Relaxed surfaces of Fe3Al2Si (P-3m1)

Miller indices refer to the conventional cell with roughly a = 4.0 Å, c = 4.9 Å. A slab's termination, or an adsorbate's site, needn't be the most stable one. Unless it was free, the lattice is the bulk crystal's, which may come from another functional.

A (10-12) slab with N added as an adsorbate (Al24Fe36NSi12), relaxed in RPBE with the first 36 atoms held:
73
Lattice="8.0383 0 0 0 8.5325 0 0 0 24.3128" pbc="T T F"
Al 2.01 4.317 5.692
Al 6.029 4.317 5.692
Al 2.01 1.459 5.782
Al 6.029 1.459 5.782
Fe 0 2.948 5.931
Fe 4.019 2.948 5.931
Fe 0 5.759 5.944
Fe 4.019 5.759 5.944
Fe 0 8.435 5.861
Fe 4.019 8.435 5.861
Si 2.01 7.12 5.956
Si 6.029 7.12 5.956
Al 0 1.422 7.821
Al 4.019 1.422 7.821
Fe 2.01 0.049 7.903
Fe 6.029 0.049 7.903
Fe 2.01 2.907 7.918
Fe 6.029 2.907 7.918
Si 0 4.298 7.895
Si 4.019 4.298 7.895
Fe 2.01 5.652 7.861
Fe 6.029 5.652 7.861
Al 0 7.155 7.946
Al 4.019 7.155 7.946
Fe 0 2.832 9.84
Fe 4.019 2.832 9.84
Fe 0 0.072 9.943
Fe 4.019 0.072 9.943
Si 2.01 1.456 9.9
Si 6.029 1.456 9.9
Al 2.01 4.31 9.938
Al 6.029 4.31 9.938
Fe 0 5.71 9.901
Fe 4.019 5.71 9.901
Al 2.01 7.114 9.869
Al 6.029 7.114 9.869
Al 4.022 1.48 11.948
Al 8.034 1.48 11.948
Fe 2.009 2.872 11.901
Fe 6.028 2.883 11.913
Al 0 4.282 11.879
Al 4.018 4.282 11.88
Si 4.023 7.13 11.92
Si 8.033 7.13 11.92
Fe 2.009 8.52 11.857
Fe 6.028 8.523 11.869
Fe 2.009 5.766 11.959
Fe 6.028 5.753 11.971
Al 2.009 1.409 13.845
Si 2.009 4.304 13.843
Fe 4.026 0.011 13.909
Fe 8.03 0.012 13.909
Al 6.028 1.448 13.867
Si 6.027 4.286 13.919
Fe 0.015 5.667 13.925
Fe 4.003 5.668 13.925
Fe 0.027 2.947 13.981
Fe 3.99 2.946 13.981
Al 2.009 7.188 13.966
Al 6.028 7.159 13.979
Fe 6.028 0.149 15.944
Si 4.03 1.457 15.857
Si 8.025 1.457 15.858
Fe 2.008 2.85 15.902
Fe 6.026 2.824 15.885
Fe 2.008 5.636 15.936
Fe 6.027 5.644 15.878
Fe 2.008 0.151 15.958
Al 4.036 7.136 16.024
Al 8.019 7.135 16.025
Al 4.07 4.273 16.165
Al 7.984 4.273 16.167
N 2.01 4.235 16.961

A (10-12) slab with N added as an adsorbate (Al24Fe36NSi12), relaxed in RPBE with the first 36 atoms held:
73
Lattice="8.0383 0 0 0 8.5325 0 0 0 24.3128" pbc="T T F"
Al 2.01 4.317 5.692
Al 6.029 4.317 5.692
Al 2.01 1.459 5.782
Al 6.029 1.459 5.782
Fe 0 2.948 5.931
Fe 4.019 2.948 5.931
Fe 0 5.759 5.944
Fe 4.019 5.759 5.944
Fe 0 8.435 5.861
Fe 4.019 8.435 5.861
Si 2.01 7.12 5.956
Si 6.029 7.12 5.956
Al 0 1.422 7.821
Al 4.019 1.422 7.821
Fe 2.01 0.049 7.903
Fe 6.029 0.049 7.903
Fe 2.01 2.907 7.918
Fe 6.029 2.907 7.918
Si 0 4.298 7.895
Si 4.019 4.298 7.895
Fe 2.01 5.652 7.861
Fe 6.029 5.652 7.861
Al 0 7.155 7.946
Al 4.019 7.155 7.946
Fe 0 2.832 9.84
Fe 4.019 2.832 9.84
Fe 0 0.072 9.943
Fe 4.019 0.072 9.943
Si 2.01 1.456 9.9
Si 6.029 1.456 9.9
Al 2.01 4.31 9.938
Al 6.029 4.31 9.938
Fe 0 5.71 9.901
Fe 4.019 5.71 9.901
Al 2.01 7.114 9.869
Al 6.029 7.114 9.869
Al 4.022 1.475 11.945
Al 8.035 1.475 11.945
Fe 2.01 2.873 11.884
Fe 6.029 2.88 11.913
Al 4.022 4.283 11.877
Al 8.036 4.283 11.877
Si 0.003 7.134 11.924
Si 4.016 7.134 11.924
Fe 2.01 8.517 11.876
Fe 6.029 8.518 11.87
Fe 2.01 5.763 11.965
Fe 6.029 5.759 11.972
Al 2.01 1.457 13.839
Si 2.01 4.26 13.836
Fe 0.018 0.021 13.937
Fe 4.002 0.021 13.937
Al 6.029 1.429 13.865
Si 6.029 4.303 13.928
Fe 0.016 5.679 13.917
Fe 4.003 5.679 13.917
Fe 4.029 2.941 13.954
Fe 8.029 2.941 13.954
Al 2.01 7.16 14.008
Al 6.029 7.172 13.97
Fe 2.01 2.876 15.837
Si 4.063 1.508 15.884
Si 7.994 1.508 15.884
Fe 6.029 2.811 15.861
Fe 2.01 5.443 15.898
Fe 6.029 5.7 15.89
Fe 6.029 0.123 15.956
Fe 2.01 0.332 16.015
Al 4.026 7.127 16.012
Al 8.031 7.127 16.012
Al 4.103 4.253 16.173
Al 7.954 4.253 16.173
N 2.01 7.135 16.432

A (10-12) slab with N added as an adsorbate (Al24Fe36NSi12), relaxed in RPBE with the first 36 atoms held:
73
Lattice="8.0383 0 0 0 8.5325 0 0 0 24.3128" pbc="T T F"
Al 2.01 4.317 5.692
Al 6.029 4.317 5.692
Al 2.01 1.459 5.782
Al 6.029 1.459 5.782
Fe 0 2.948 5.931
Fe 4.019 2.948 5.931
Fe 0 5.759 5.944
Fe 4.019 5.759 5.944
Fe 0 8.435 5.861
Fe 4.019 8.435 5.861
Si 2.01 7.12 5.956
Si 6.029 7.12 5.956
Al 0 1.422 7.821
Al 4.019 1.422 7.821
Fe 2.01 0.049 7.903
Fe 6.029 0.049 7.903
Fe 2.01 2.907 7.918
Fe 6.029 2.907 7.918
Si 0 4.298 7.895
Si 4.019 4.298 7.895
Fe 2.01 5.652 7.861
Fe 6.029 5.652 7.861
Al 0 7.155 7.946
Al 4.019 7.155 7.946
Fe 0 2.832 9.84
Fe 4.019 2.832 9.84
Fe 0 0.072 9.943
Fe 4.019 0.072 9.943
Si 2.01 1.456 9.9
Si 6.029 1.456 9.9
Al 2.01 4.31 9.938
Al 6.029 4.31 9.938
Fe 0 5.71 9.901
Fe 4.019 5.71 9.901
Al 2.01 7.114 9.869
Al 6.029 7.114 9.869
Fe 2.01 2.879 11.895
Fe 6.029 2.878 11.909
Al 4.022 4.286 11.884
Al 8.036 4.286 11.884
Si 0.002 7.134 11.917
Si 4.017 7.134 11.917
Fe 2.01 8.53 11.859
Fe 6.029 8.519 11.871
Al 4.022 1.473 11.95
Al 8.036 1.473 11.95
Fe 2.01 5.748 11.958
Fe 6.029 5.761 11.971
Al 2.01 1.462 13.847
Fe 0.014 0.008 13.944
Fe 4.005 0.008 13.944
Al 6.029 1.434 13.864
Si 2.01 4.258 13.887
Si 6.029 4.3 13.899
Fe 0.017 5.693 13.928
Fe 4.002 5.693 13.928
Al 2.01 7.164 13.914
Fe 4.028 2.939 13.956
Fe 8.03 2.939 13.956
Al 6.029 7.171 13.986
Si 4.021 1.488 15.862
Si 8.037 1.488 15.862
Fe 2.01 2.821 15.883
Fe 6.029 2.854 15.868
Fe 6.029 5.611 15.877
Fe 2.01 5.733 15.946
Fe 2.01 0.088 15.97
Fe 6.029 0.184 15.955
Al 0.016 4.277 16.127
Al 4.003 4.277 16.127
Al 4.108 7.138 16.06
Al 7.95 7.138 16.06
N 2.01 7.16 16.928
